Relaxed surfaces of Mn7As10O18Cl8 (P-1)

Miller indices refer to the conventional cell with roughly a = 9.5 Å, b = 9.9 Å, c = 9.7 Å, alpha = 73.8°, beta = 67.0°, gamma = 61.8°. A slab's termination, or an adsorbate's site, needn't be the most stable one. Unless it was free, the lattice is the bulk crystal's, which may come from another functional.

A (101) slab (20 As, 16 Cl, 14 Mn and 36 O atoms, net moment 10 μB), relaxed in r2SCAN+rVV10+U:
86
Lattice="9.9407 0 0 1.7932 10.4348 0 0 0 26.5845" pbc="T T F"
Cl 2.894 8.337 7.158
Cl 9.572 0.993 7.342
As 3.169 0.63 7.425
O 2.926 2.417 7.49
Cl 8.108 4.612 7.708
As 1.352 4.667 7.725
O 4.943 0.932 7.81
O 3.183 4.897 7.848
As 4.286 3.478 8.038
Cl 6.241 8.016 8.287
As 6.332 0.115 8.509
As 9.83 7.418 8.576
O 1.28 6.24 8.7
Mn 3.83 6.762 8.752
Mn 8.968 2.649 9.017
O 2.584 0.324 9.066
Mn 2.378 9.857 9.135
O 0.973 3.731 9.177
O 7.026 1.641 9.29
O 5.32 5.283 9.519
O 10.527 8.748 9.64
Mn 7.208 5.971 9.707
O 3.864 3.218 9.845
O 9.084 6.678 9.976
O 7.417 10.31 10.197
Mn 2.08 2.114 10.318
O 3.507 8.241 10.293
O 10.036 1.226 10.39
Mn 5.448 9.318 10.412
Mn 10.6 5.216 10.739
O 3.198 5.726 10.825
As 4.583 4.542 10.929
As 6.3 1.425 10.987
Cl 8.178 3.944 11.159
As 10.141 8.498 11.459
O 7.68 0.618 11.705
O 1.297 7.079 11.653
Cl 6.32 7.369 11.72
As 3.143 7.325 11.771
O 11.504 9.567 11.928
As 9.471 0.914 12.04
Cl 3.064 0.544 12.117
Cl 1.542 3.611 12.342
Cl 5.699 2.37 14.243
As 7.711 5.067 14.544
Cl 4.177 5.437 14.467
O 7.471 6.849 14.657
As 5.892 9.091 14.814
O 9.502 5.363 14.88
Cl 2.714 9.047 14.864
O 7.738 9.337 14.931
As 8.835 7.918 15.126
Cl 9.004 2.037 15.425
As 0.942 4.556 15.597
As 2.658 1.44 15.656
O 4.043 0.255 15.76
Mn 6.582 0.765 15.846
O 7.146 4.755 16.194
Mn 3.587 7.098 16.172
Mn 5.162 3.867 16.266
O 5.527 8.175 16.292
O 1.617 6.106 16.388
O 9.891 9.738 16.608
O 3.378 2.763 16.74
Mn 0.034 0.01 16.878
O 8.448 7.668 16.944
O 1.922 0.699 17.066
O 10.156 4.34 17.294
O 6.268 2.25 17.407
Mn 6.657 6.559 17.449
O 4.658 5.657 17.518
Mn 8.214 3.332 17.567
Mn 5.204 9.654 17.833
O 7.755 10.176 17.885
As 9.146 8.998 18.009
As 10.85 5.866 18.076
Cl 2.794 8.4 18.298
As 2.955 2.503 18.546
O 4.058 1.084 18.736
O 2.298 5.049 18.775
As 5.89 1.314 18.859
Cl 9.075 1.37 18.877
O 4.315 3.564 19.094
Cl 7.61 4.988 19.243
As 4.073 5.351 19.159
Cl 6.141 8.079 19.427
